Relaxed structures: Pmn21 Te2SO7(010) on P4mm BaTiO3(100)

2 cells of Te2SO7(010) on 5 of BaTiO3(100), with [100] along [02-1]; the film is strained by +1.2% and −2.2% in the plane and −0.3% along its normal. The learned potential PET-MAD placed the film on the substrate, for up to three pairs of terminations. DFT then relaxed up to 6 Å on each side of the interface, with the rest of the substrate held and the rest of the film rigid, and the same atoms of each slab alone.

The interface (25 Ba, 159 O, 12 S, 24 Te and 25 Ti atoms), relaxed in r2SCAN+rVV10:
245
Lattice="-7.9523 4.0379 0 -3.9762 -8.0758 0 0 0 57.6" pbc="T T F"
O -3.88 -6.147 7.164
O -9.894 -4.188 7.186
O -5.917 -4.189 7.186
O -7.856 -2.109 7.164
O -3.88 -2.109 7.164
O -9.893 -0.151 7.186
O -5.917 -0.151 7.186
O -1.941 -0.151 7.186
O -7.856 1.929 7.164
O -3.88 1.929 7.164
Ti -6.04 -5.98 7.297
Ti -10.016 -1.942 7.297
Ti -6.04 -1.942 7.297
Ti -2.064 -1.942 7.297
Ti -6.04 2.096 7.297
Ba -7.971 -4.029 9.097
Ba -3.995 -4.029 9.097
Ba -7.971 0.009 9.097
Ba -3.995 0.009 9.097
Ba -0.019 0.009 9.097
O -5.942 -6.109 9.177
O -9.918 -2.072 9.177
O -5.942 -2.072 9.177
O -1.966 -2.072 9.177
O -5.942 1.966 9.177
O -3.928 -6.114 11.164
Ti -6.033 -5.975 11.182
O -9.921 -4.141 11.167
O -5.945 -4.141 11.167
O -7.904 -2.076 11.164
O -3.928 -2.076 11.164
Ti -10.009 -1.937 11.182
Ti -6.033 -1.937 11.182
Ti -2.057 -1.937 11.182
O -9.921 -0.103 11.167
O -5.945 -0.103 11.167
O -1.969 -0.103 11.167
O -7.904 1.962 11.164
O -3.928 1.962 11.164
Ti -6.033 2.101 11.182
Ba -3.976 -8.063 13.15
O -5.964 -6.101 13.15
Ba -7.952 -4.025 13.15
Ba -3.976 -4.025 13.15
O -9.94 -2.064 13.15
O -5.964 -2.063 13.15
O -1.988 -2.063 13.15
Ba -7.952 0.013 13.15
Ba -3.976 0.013 13.15
O -5.964 1.974 13.15
O -3.976 -6.101 15.138
Ti -5.964 -5.989 15.138
O -9.94 -4.123 15.138
O -5.964 -4.123 15.138
O -7.952 -2.064 15.138
O -3.976 -2.063 15.138
Ti -9.94 -1.951 15.138
Ti -5.964 -1.951 15.138
Ti -1.988 -1.951 15.138
O -9.94 -0.085 15.138
O -5.964 -0.085 15.138
O -1.988 -0.085 15.138
O -7.952 1.974 15.138
O -3.976 1.974 15.138
Ti -5.964 2.087 15.138
Ba -3.976 -8.063 17.126
O -5.964 -6.101 17.126
Ba -7.952 -4.025 17.126
Ba -3.976 -4.025 17.126
O -9.94 -2.064 17.126
O -5.964 -2.063 17.126
O -1.988 -2.063 17.126
Ba -7.952 0.013 17.126
Ba -3.976 0.013 17.126
O -5.964 1.974 17.126
O -3.976 -6.101 19.114
Ti -5.964 -5.989 19.114
O -9.94 -4.123 19.114
O -5.964 -4.123 19.114
O -7.952 -2.064 19.114
O -3.976 -2.063 19.114
Ti -9.94 -1.951 19.114
Ti -5.964 -1.951 19.114
Ti -1.988 -1.951 19.114
O -9.94 -0.085 19.114
O -5.964 -0.085 19.114
O -1.988 -0.085 19.114
O -7.952 1.974 19.114
O -3.976 1.974 19.114
Ti -5.964 2.087 19.114
Ba -3.979 -8.065 21.084
O -5.965 -6.102 21.07
Ba -7.949 -4.031 21.085
Ba -3.977 -4.029 21.081
O -9.941 -2.068 21.064
O -5.964 -2.072 21.066
O -1.988 -2.059 21.067
Ba -7.952 0.009 21.081
Ba -3.974 0.008 21.081
O -5.962 1.972 21.066
O -3.98 -6.1 23.103
O -9.938 -4.105 23.117
O -5.959 -4.11 23.118
O -7.95 -2.065 23.102
O -3.974 -2.06 23.097
Ti -9.944 -1.966 23.134
Ti -5.963 -1.976 23.141
Ti -1.986 -1.957 23.142
O -9.947 -0.063 23.095
O -5.956 -0.077 23.096
O -1.995 -0.062 23.116
O -7.955 1.993 23.095
O -3.971 1.982 23.105
Ti -5.961 2.071 23.135
Ti -5.965 -6.006 23.156
O -5.962 -6.105 25.037
Ba -11.897 -4.031 25.025
Ba -7.978 -4.008 25.032
Ba -3.962 -4.026 24.987
O -5.947 -2.078 25.015
O -1.999 -2.057 25.017
O -9.953 -2.047 24.993
Ba -7.954 0.01 24.969
Ba -3.989 0.014 24.988
O -5.959 1.945 24.992
O -9.93 -4.144 27.433
O -8.037 -0.375 27.714
S -9.687 -3.662 28.757
S -7.706 0.293 28.93
O -8.213 -3.439 28.987
O -10.403 -2.355 28.992
O -8.414 1.612 29.04
O -6.23 0.513 29.057
O -10.145 -4.603 29.824
O -8.118 -0.514 30.137
Te -10.383 -1.149 30.835
Te -8.397 2.919 30.845
Te -7.28 -2.73 30.882
Te -5.244 1.32 30.891
O -3.804 -6.389 31.41
O -1.811 -2.334 31.415
O -7.435 -4.549 31.451
O -9.083 -2.421 31.503
O -5.411 -0.499 31.459
O -7.031 1.728 31.53
O -6.049 -6.373 32.77
O -2.482 -4.527 32.752
O -6.746 -2.37 32.789
O -4.073 -2.362 32.77
O -0.533 -0.476 32.762
O -4.725 1.641 32.809
Te -4.248 -6.758 33.345
Te -2.259 -2.724 33.336
Te -7.414 -5.158 33.391
Te -5.427 -1.122 33.38
O -9.892 -4.114 34.346
O -7.904 -0.075 34.345
O -5.153 -4.606 34.475
O -3.165 -0.568 34.475
O -3.221 -3.419 35.297
O -5.418 -2.353 35.292
O -1.233 0.619 35.297
O -3.43 1.685 35.292
S -4.684 -3.642 35.495
S -2.696 0.396 35.495
S -9.659 -3.651 35.71
S -7.671 0.387 35.71
O -8.195 -3.425 35.901
O -10.398 -2.363 35.91
O -6.207 0.613 35.901
O -8.41 1.675 35.91
O -10.131 -4.616 36.727
O -8.143 -0.578 36.727
O -4.92 -4.119 36.849
O -2.932 -0.081 36.849
Te -10.4 -1.135 37.783
Te -8.412 2.903 37.783
Te -7.224 -2.727 37.859
Te -5.236 1.311 37.859
O -3.76 -6.476 38.337
O -1.772 -2.438 38.337
O -7.569 -4.536 38.413
O -9.053 -2.345 38.412
O -5.581 -0.498 38.413
O -7.064 1.692 38.412
O -6.069 -6.393 39.692
O -2.597 -4.535 39.688
O -4.081 -2.355 39.692
O -0.609 -0.498 39.688
O -6.737 -2.434 39.763
O -4.748 1.604 39.763
Te -4.24 -6.764 40.245
Te -2.252 -2.726 40.245
Te -7.411 -5.17 40.317
Te -5.423 -1.133 40.317
O -9.893 -4.12 41.263
O -7.905 -0.082 41.263
O -5.153 -4.606 41.385
O -3.165 -0.568 41.385
O -3.221 -3.419 42.207
O -5.418 -2.353 42.202
O -1.233 0.619 42.207
O -3.43 1.685 42.202
S -4.684 -3.642 42.404
S -2.696 0.396 42.404
S -9.659 -3.651 42.62
S -7.671 0.387 42.62
O -8.195 -3.425 42.811
O -10.398 -2.363 42.819
O -6.207 0.613 42.811
O -8.41 1.675 42.819
O -10.131 -4.616 43.636
O -8.143 -0.578 43.636
O -4.92 -4.119 43.758
O -2.932 -0.081 43.758
Te -10.415 -1.134 44.726
Te -8.427 2.903 44.726
Te -7.233 -2.744 44.774
Te -5.245 1.294 44.774
O -3.778 -6.419 45.315
O -9.055 -2.382 45.338
O -1.79 -2.381 45.315
O -7.067 1.656 45.338
O -7.456 -4.542 45.359
O -5.468 -0.504 45.359
O -6.079 -6.426 46.603
O -4.091 -2.388 46.603
O -2.45 -4.551 46.663
O -6.785 -2.357 46.709
O -0.462 -0.513 46.663
O -4.797 1.681 46.709
Te -4.29 -6.773 47.257
Te -7.397 -5.195 47.302
Te -2.302 -2.735 47.257
Te -5.409 -1.157 47.302
O -5.176 -4.62 48.175
O -3.188 -0.582 48.175
O -3.251 -3.5 49.064
O -5.44 -2.41 49.084
O -1.263 0.538 49.064
O -3.452 1.628 49.084
S -4.725 -3.724 49.301
S -2.737 0.314 49.301
O -4.976 -4.244 50.593
O -2.988 -0.206 50.593

The strained slab of Pmn21 Te2SO7(010) alone (84 O, 12 S and 24 Te atoms), relaxed in r2SCAN+rVV10:
120
Lattice="-7.9523 4.0379 0 -3.9762 -8.0758 0 0 0 38.4" pbc="T T F"
O -9.948 -4.27 7.69
O -7.958 -0.236 7.694
S -9.688 -3.733 8.973
S -7.7 0.304 8.976
O -8.217 -3.503 9.21
O -10.399 -2.419 9.191
O -6.228 0.532 9.21
O -8.412 1.618 9.193
O -10.137 -4.627 10.112
O -8.147 -0.588 10.117
Te -7.269 -2.734 11.019
Te -10.366 -1.164 10.968
Te -5.279 1.305 11.017
Te -8.377 2.873 10.97
O -3.786 -6.396 11.56
O -7.413 -4.544 11.607
O -1.797 -2.358 11.561
O -5.424 -0.504 11.609
O -9.046 -2.377 11.677
O -7.055 1.661 11.677
O -6.052 -6.406 12.909
O -2.477 -4.535 12.892
O -6.739 -2.381 12.942
O -4.063 -2.368 12.912
O -0.49 -0.496 12.892
O -4.75 1.655 12.94
Te -4.244 -6.78 13.482
Te -7.414 -5.177 13.529
Te -2.254 -2.743 13.483
Te -5.426 -1.139 13.531
O -9.887 -4.126 14.491
O -7.9 -0.089 14.491
O -5.149 -4.62 14.622
O -3.161 -0.582 14.622
O -3.217 -3.434 15.444
O -5.414 -2.368 15.438
O -1.229 0.604 15.444
O -3.426 1.67 15.438
S -4.68 -3.656 15.641
S -2.692 0.382 15.641
S -9.655 -3.666 15.856
S -7.667 0.372 15.856
O -8.191 -3.44 16.047
O -6.203 0.598 16.047
O -10.393 -2.378 16.056
O -8.405 1.66 16.056
O -10.127 -4.631 16.873
O -8.139 -0.593 16.873
O -4.916 -4.134 16.995
O -2.928 -0.096 16.995
Te -10.395 -1.15 17.93
Te -8.407 2.888 17.93
Te -7.22 -2.741 18.005
Te -5.232 1.297 18.005
O -3.755 -6.49 18.483
O -1.767 -2.453 18.483
O -7.565 -4.551 18.559
O -9.048 -2.36 18.558
O -5.577 -0.513 18.559
O -7.06 1.678 18.558
O -6.065 -6.408 19.838
O -2.593 -4.55 19.834
O -4.077 -2.37 19.838
O -0.605 -0.512 19.834
O -6.732 -2.449 19.91
O -4.744 1.589 19.91
Te -4.236 -6.779 20.391
Te -2.247 -2.741 20.391
Te -7.407 -5.185 20.463
Te -5.419 -1.147 20.463
O -9.889 -4.135 21.409
O -7.901 -0.097 21.409
O -5.149 -4.62 21.531
O -3.161 -0.582 21.531
O -5.414 -2.368 22.348
O -3.426 1.67 22.348
O -3.217 -3.434 22.353
O -1.229 0.604 22.353
S -4.68 -3.656 22.55
S -2.692 0.382 22.55
S -9.655 -3.666 22.766
S -7.667 0.372 22.766
O -8.191 -3.44 22.957
O -10.393 -2.378 22.965
O -6.203 0.598 22.957
O -8.405 1.66 22.965
O -10.127 -4.631 23.782
O -8.139 -0.593 23.782
O -4.916 -4.134 23.904
O -2.928 -0.096 23.904
Te -7.229 -2.759 24.92
Te -10.411 -1.149 24.872
Te -5.241 1.279 24.92
Te -8.423 2.889 24.872
O -3.773 -6.434 25.461
O -7.452 -4.557 25.505
O -9.051 -2.397 25.484
O -1.785 -2.396 25.461
O -5.464 -0.519 25.505
O -7.063 1.641 25.484
O -6.075 -6.441 26.749
O -4.087 -2.403 26.749
O -2.445 -4.565 26.809
O -0.457 -0.527 26.809
O -6.78 -2.372 26.855
O -4.792 1.666 26.855
Te -4.285 -6.788 27.403
Te -7.393 -5.209 27.448
Te -2.297 -2.75 27.403
Te -5.405 -1.171 27.448
O -5.172 -4.635 28.321
O -3.184 -0.597 28.321
O -3.247 -3.514 29.21
O -5.436 -2.424 29.23
O -1.258 0.523 29.21
O -3.448 1.614 29.23
S -4.721 -3.738 29.447
S -2.733 0.3 29.447
O -4.971 -4.259 30.739
O -2.983 -0.221 30.739
